Relaxed crystal structures

NaZnMoO4(OH) (P212121), relaxed in r2SCAN+rVV10:
{"group": "P2_12_12_1", "cell": {"a": 6.036, "b": 7.728, "c": 9.215}, "sites": [["Na", "4a", 0.0161, 0.1143, 0.316], ["Zn", "4a", 0.2506, 0.2601, 0.9931], ["H", "4a", -0.0252, 0.5015, 0.4777], ["Mo", "4a", 0.0161, 0.6277, 0.8265], ["O", "4a", 0.0132, 0.1152, 0.0678], ["O", "4a", 0.0064, 0.9397, 0.56], ["O", "4a", 0.0827, 0.8028, 0.9396], ["O", "4a", 0.2333, 0.1622, 0.7704], ["O", "4a", 0.2378, 0.6059, 0.7034]]}

HgZnVO4(OH) (Pnma), relaxed in r2SCAN+rVV10:
{"group": "Pnma", "cell": {"a": 7.714, "b": 6.185, "c": 8.665}, "sites": [["Hg", "4c", 0.1032, 0.25, 0.3289], ["Zn", "4a", 0, 0, 0], ["H", "4c", 0.2645, 0.25, 0.0546], ["V", "4c", 0.1518, 0.25, 0.6855], ["O", "4c", 0.1437, 0.25, 0.0891], ["O", "4c", 0.3454, 0.25, 0.5891], ["O", "4c", 0.4871, 0.25, 0.9558], ["O", "8d", 0.1383, 0.0222, 0.7959]]}

AgZnMoO4(OH) (Pnma), relaxed in r2SCAN+rVV10:
{"group": "Pnma", "cell": {"a": 7.839, "b": 6.143, "c": 9.045}, "sites": [["Ag", "4c", 0.1218, 0.25, 0.3239], ["Zn", "4a", 0, 0, 0], ["H", "4c", 0.2522, 0.25, 0.0332], ["Mo", "4c", 0.1338, 0.25, 0.6756], ["O", "4c", 0.1358, 0.25, 0.0715], ["O", "4c", 0.3347, 0.25, 0.5796], ["O", "4c", 0.4643, 0.25, 0.9532], ["O", "8d", 0.124, 0.0151, 0.7881]]}

TlZnCrO4(OH) (Pnma), relaxed in r2SCAN+rVV10:
{"group": "Pnma", "cell": {"a": 7.575, "b": 6.145, "c": 9.601}, "sites": [["Tl", "4c", 0.1067, 0.25, 0.3355], ["Zn", "4a", 0, 0, 0], ["H", "4c", 0.2476, 0.25, 0.0099], ["Cr", "4c", 0.1353, 0.25, 0.6948], ["O", "4c", 0.1357, 0.25, 0.0602], ["O", "4c", 0.3099, 0.25, 0.5867], ["O", "4c", 0.4614, 0.25, 0.9041], ["O", "8d", 0.1287, 0.0296, 0.7938]]}

TlZnMoO4(OH) (Pnma), relaxed in r2SCAN:
{"group": "Pnma", "cell": {"a": 7.793, "b": 6.371, "c": 9.922}, "sites": [["Tl", "4c", 0.1029, 0.25, 0.3341], ["Zn", "4a", 0, 0, 0], ["H", "4c", 0.2382, 0.25, 0.0162], ["Mo", "4c", 0.14, 0.25, 0.7063], ["O", "4c", 0.128, 0.25, 0.062], ["O", "4c", 0.3188, 0.25, 0.5914], ["O", "4c", 0.4552, 0.25, 0.8929], ["O", "8d", 0.1316, 0.0196, 0.8078]]}

TlZnMoO4(OH) (Pnma), no spin, relaxed in r2SCAN+rVV10:
{"group": "Pnma", "cell": {"a": 7.678, "b": 6.323, "c": 9.871}, "sites": [["Tl", "4c", 0.098, 0.25, 0.3359], ["Zn", "4a", 0, 0, 0], ["Mo", "4c", 0.1427, 0.25, 0.7085], ["O", "4c", 0.1321, 0.25, 0.0646], ["O", "4c", 0.3215, 0.25, 0.5904], ["O", "4c", 0.4533, 0.25, 0.8894], ["O", "8d", 0.1345, 0.017, 0.8094], ["H", "4c", 0.2438, 0.25, 0.0181]]}

TlZnMoO4(OH) (P212121), relaxed in r2SCAN:
{"group": "P2_12_12_1", "cell": {"a": 7.876, "b": 6.401, "c": 9.93}, "sites": [["Tl", "4a", 0.1101, 0.2558, 0.581], ["Zn", "4a", 0.0201, -0.02, 0.2582], ["H", "4a", 0.2331, 0.2578, 0.2633], ["Mo", "4a", 0.1303, 0.2433, 0.9546], ["O", "4a", 0.1242, 0.2494, 0.3091], ["O", "4a", 0.3095, 0.2388, 0.8429], ["O", "4a", 0.4493, 0.2621, 0.1467], ["O", "4a", 0.125, 0.0171, 0.0589], ["O", "4a", 0.1212, 0.4756, 0.0532]]}

NaZnCrO4(OH) (P212121), relaxed in r2SCAN+rVV10:
{"group": "P2_12_12_1", "cell": {"a": 5.955, "b": 7.545, "c": 8.913}, "sites": [["Na", "4a", 0.02, 0.1267, 0.3258], ["Zn", "4a", 0.2482, 0.2596, 0.9937], ["H", "4a", -0.0183, 0.4977, 0.4749], ["Cr", "4a", 0.0144, 0.6252, 0.8285], ["O", "4a", 0.01, 0.1145, 0.0719], ["O", "4a", 0.0051, 0.9463, 0.561], ["O", "4a", 0.0589, 0.794, 0.9377], ["O", "4a", 0.2191, 0.1501, 0.7677], ["O", "4a", 0.2282, 0.6079, 0.7136]]}

CaZn(AsO4)(OH) (P212121), relaxed in r2SCAN+rVV10:
{"group": "P2_12_12_1", "cell": {"a": 5.897, "b": 7.449, "c": 9}, "sites": [["Ca", "4a", 0.0242, 0.1311, 0.3282], ["Zn", "4a", 0.2429, 0.263, 0.9941], ["H", "4a", -0.0205, 0.4916, 0.48], ["As", "4a", 0.0167, 0.6234, 0.8228], ["O", "4a", 0.0075, 0.106, 0.0733], ["O", "4a", 0.0116, 0.9469, 0.5576], ["O", "4a", 0.0923, 0.7934, 0.9374], ["O", "4a", 0.2327, 0.1516, 0.7679], ["O", "4a", 0.2434, 0.6027, 0.7081]]}

TlZnMoO4(OH) (Pna21), relaxed in r2SCAN+rVV10:
{"group": "Pna2_1", "cell": {"a": 13.881, "b": 7.198, "c": 10.318}, "sites": [["Tl", "4a", 0.3974, 0.7491, 0.688], ["Tl", "4a", 0.0671, 0.7887, 0.9272], ["Zn", "4a", 0.3574, 0.4357, 1.054], ["Zn", "4a", 0.3137, 0.2111, 0.7449], ["Mo", "4a", 0.555, 0.2741, 0.7831], ["Mo", "4a", 0.1901, 0.4639, 0.537], ["O", "4a", 0.5406, 0.3353, 0.9468], ["O", "4a", 0.5599, 0.4936, 0.6999], ["O", "4a", 0.4565, 0.1353, 0.7317], ["O", "4a", 0.6634, 0.1461, 0.7709], ["O", "4a", 0.1525, 0.9289, 0.3672], ["O", "4a", 0.2746, 0.0131, 0.6069], ["O", "4a", 0.1065, 0.2784, 0.5229], ["O", "4a", 0.1396, 0.6668, 0.6051], ["O", "4a", 0.2218, 0.5201, 0.3765], ["O", "4a", 0.3075, 0.4068, 0.6012], ["H", "4a", 0.3081, 1.0373, 0.5268], ["H", "4a", 0.2114, -0.005, 0.3481]]}

TlMgMoO4(OH) (Pna21), no spin, relaxed in r2SCAN+rVV10:
{"group": "Pna2_1", "cell": {"a": 13.712, "b": 6.99, "c": 10.784}, "sites": [["Tl", "4a", 0.3758, 0.7324, 0.688], ["Tl", "4a", 0.0815, 0.7564, 0.9154], ["Mg", "4a", 0.3809, 0.4436, 1.0271], ["Mg", "4a", 0.2923, 0.2061, 0.7369], ["Mo", "4a", 0.5361, 0.3023, 0.7803], ["Mo", "4a", 0.1797, 0.4458, 0.5146], ["O", "4a", 0.5198, 0.3812, 0.9365], ["O", "4a", 0.5452, 0.5158, 0.6927], ["O", "4a", 0.4413, 0.1523, 0.7272], ["O", "4a", 0.648, 0.1798, 0.7672], ["O", "4a", 0.1738, 0.9271, 0.3545], ["O", "4a", 0.251, 0.0061, 0.606], ["O", "4a", 0.0948, 0.2512, 0.5055], ["O", "4a", 0.1244, 0.6541, 0.5697], ["O", "4a", 0.2201, 0.4893, 0.3625], ["O", "4a", 0.2924, 0.4, 0.5925], ["H", "4a", 0.2935, 1.0134, 0.5351], ["H", "4a", 0.2376, -0.0153, 0.3502]]}

TlZnMoO4(OH) (C2/m), relaxed in r2SCAN+rVV10:
{"group": "C2/m", "cell": {"a": 9.59, "b": 6.173, "c": 12.205, "beta": 125.13}, "sites": [["Tl", "4i", 0.8806, 0, 0.1215], ["Zn", "4f", 0.25, 0.25, 0.5], ["Mo", "4i", 0.3674, 0, 0.3023], ["O", "4i", 0.7992, 0, 0.4285], ["O", "4i", 0.3207, 0, 0.4253], ["O", "8j", -0.0184, 0.264, 0.3158], ["O", "4i", 0.1723, 0, 0.1446], ["H", "4i", 0.8876, 0, 0.4137]]}
